Relaxed structures from a DFT study of Bi on Rh's site at the coherent twin boundary on (111) in Rh (Fm-3m)

They can include metastable forms and reference structures, such as a clean host or a free molecule. Learned potentials proposed many of the starting structures, and made any amorphous part.

A guest at one site (BiRh191), relaxed in r2SCAN:
192
Lattice="8.0634 -4.6554 0 0 9.3109 0 0 0 35.1183" pbc="T T T"
Rh 4.032 -2.328 -0.002
Rh 6.69 -2.276 -0.002
Bi 0 0 -0.002
Rh 2.747 0 -0.002
Rh 5.376 0 -0.002
Rh 4.032 2.328 -0.002
Rh 6.69 2.276 -0.002
Rh 1.374 2.379 -0.002
Rh 0 4.655 -0.002
Rh 2.688 4.655 -0.002
Rh 5.316 4.655 -0.002
Rh 1.374 6.932 -0.002
Rh 5.378 -3.105 2.204
Rh 4.04 -0.782 2.209
Rh 6.72 -0.766 2.209
Rh 5.367 1.547 2.209
Rh 2.685 1.55 2.204
Rh 1.343 3.89 2.209
Rh 4.023 3.874 2.209
Rh 0 6.21 2.204
Rh 2.697 6.203 2.209
Rh 1.378 -0.795 2.265
Rh 0 1.591 2.265
Rh 6.686 3.86 2.265
Rh 6.718 -3.879 4.418
Rh 2.702 -1.56 4.429
Rh 5.381 -1.552 4.405
Rh 1.345 0.777 4.418
Rh 4.029 0.771 4.405
Rh 6.717 0.781 4.405
Rh 0 3.12 4.429
Rh 2.682 3.103 4.405
Rh 5.362 3.096 4.429
Rh 1.346 5.436 4.405
Rh 4.035 5.427 4.405
Rh 0 7.757 4.418
Rh 4.033 -2.328 6.593
Rh 6.718 -2.327 6.6
Rh 0 0 6.597
Rh 2.689 0.001 6.6
Rh 5.376 0 6.594
Rh 1.345 2.328 6.6
Rh 4.031 2.327 6.593
Rh 6.72 2.327 6.6
Rh 0 4.657 6.593
Rh 2.688 4.655 6.594
Rh 5.375 4.656 6.6
Rh 1.344 6.982 6.6
Rh 5.377 -3.104 8.791
Rh 1.344 -0.776 8.793
Rh 4.033 -0.776 8.794
Rh 6.72 -0.775 8.794
Rh 0 1.552 8.793
Rh 2.687 1.551 8.791
Rh 5.375 1.551 8.794
Rh 1.344 3.881 8.794
Rh 4.031 3.879 8.794
Rh 6.719 3.879 8.793
Rh 0 6.208 8.791
Rh 2.689 6.207 8.794
Rh 4.032 -2.328 10.989
Rh 6.72 -2.327 10.99
Rh 0 0 10.988
Rh 2.688 -0.001 10.99
Rh 5.376 0 10.989
Rh 1.344 2.328 10.99
Rh 4.031 2.328 10.989
Rh 6.719 2.328 10.99
Rh 0 4.656 10.989
Rh 2.688 4.655 10.989
Rh 5.375 4.655 10.99
Rh 1.344 6.983 10.99
Rh 6.719 -3.879 13.172
Rh 2.688 -1.552 13.173
Rh 5.375 -1.552 13.173
Rh 1.344 0.776 13.172
Rh 4.032 0.776 13.173
Rh 6.719 0.776 13.173
Rh 0 3.104 13.173
Rh 2.688 3.104 13.173
Rh 5.376 3.104 13.173
Rh 1.344 5.431 13.173
Rh 4.031 5.431 13.173
Rh 0 7.759 13.172
Rh 5.376 -3.104 15.365
Rh 1.344 -0.776 15.365
Rh 4.032 -0.776 15.365
Rh 6.72 -0.776 15.365
Rh 0 1.552 15.365
Rh 2.687 1.552 15.365
Rh 5.375 1.552 15.365
Rh 1.344 3.88 15.365
Rh 4.032 3.879 15.365
Rh 6.719 3.88 15.365
Rh 0 6.208 15.365
Rh 2.688 6.207 15.365
Rh 4.032 -2.328 17.557
Rh 6.72 -2.328 17.557
Rh 0 0 17.557
Rh 2.688 0 17.557
Rh 5.376 0 17.557
Rh 1.344 2.328 17.557
Rh 4.032 2.328 17.557
Rh 6.72 2.328 17.557
Rh 0 4.655 17.557
Rh 2.688 4.655 17.557
Rh 5.376 4.655 17.557
Rh 1.344 6.983 17.557
Rh 6.719 -3.88 19.749
Rh 2.687 -1.552 19.748
Rh 5.375 -1.552 19.748
Rh 1.344 0.776 19.749
Rh 4.032 0.776 19.748
Rh 6.72 0.776 19.748
Rh 0 3.103 19.748
Rh 2.688 3.103 19.748
Rh 5.376 3.104 19.748
Rh 1.344 5.431 19.748
Rh 4.032 5.432 19.748
Rh 0 7.759 19.749
Rh 5.376 -3.104 21.941
Rh 1.344 -0.776 21.941
Rh 4.032 -0.776 21.941
Rh 6.719 -0.776 21.941
Rh 0 1.552 21.941
Rh 2.688 1.552 21.941
Rh 5.375 1.552 21.941
Rh 1.344 3.88 21.941
Rh 4.031 3.88 21.941
Rh 6.719 3.879 21.941
Rh 0 6.207 21.941
Rh 2.688 6.207 21.941
Rh 4.031 -2.328 24.125
Rh 6.719 -2.328 24.124
Rh 0 0 24.125
Rh 2.688 0.001 24.124
Rh 5.376 0 24.125
Rh 1.344 2.328 24.124
Rh 4.032 2.328 24.125
Rh 6.72 2.327 24.124
Rh 0 4.655 24.125
Rh 2.688 4.655 24.125
Rh 5.375 4.656 24.124
Rh 1.344 6.983 24.124
Rh 6.719 -3.879 26.321
Rh 2.687 -1.551 26.323
Rh 5.375 -1.551 26.32
Rh 1.344 0.776 26.321
Rh 4.033 0.776 26.32
Rh 6.72 0.775 26.32
Rh 0 3.102 26.323
Rh 2.689 3.104 26.32
Rh 5.377 3.104 26.323
Rh 1.344 5.43 26.32
Rh 4.031 5.432 26.32
Rh 0 7.759 26.321
Rh 4.031 -2.327 28.521
Rh 6.72 -2.327 28.514
Rh 0 0 28.517
Rh 2.689 -0.001 28.514
Rh 5.376 0 28.519
Rh 1.344 2.329 28.514
Rh 4.033 2.328 28.521
Rh 6.718 2.327 28.514
Rh 0 4.654 28.521
Rh 2.688 4.655 28.519
Rh 5.375 4.655 28.514
Rh 1.345 6.983 28.514
Rh 5.362 -3.096 30.684
Rh 1.345 -0.777 30.696
Rh 4.029 -0.771 30.708
Rh 6.717 -0.781 30.708
Rh 0 1.553 30.696
Rh 2.702 1.56 30.684
Rh 5.381 1.552 30.708
Rh 1.346 3.874 30.708
Rh 4.035 3.884 30.708
Rh 6.718 3.879 30.696
Rh 0 6.191 30.684
Rh 2.682 6.208 30.708
Rh 6.686 -3.86 32.849
Rh 1.378 0.795 32.849
Rh 0 7.72 32.849
Rh 2.685 -1.55 32.91
Rh 5.367 -1.547 32.905
Rh 4.04 0.782 32.905
Rh 6.72 0.766 32.905
Rh 0 3.1 32.91
Rh 2.697 3.108 32.905
Rh 5.378 3.105 32.91
Rh 1.343 5.421 32.905
Rh 4.023 5.437 32.905
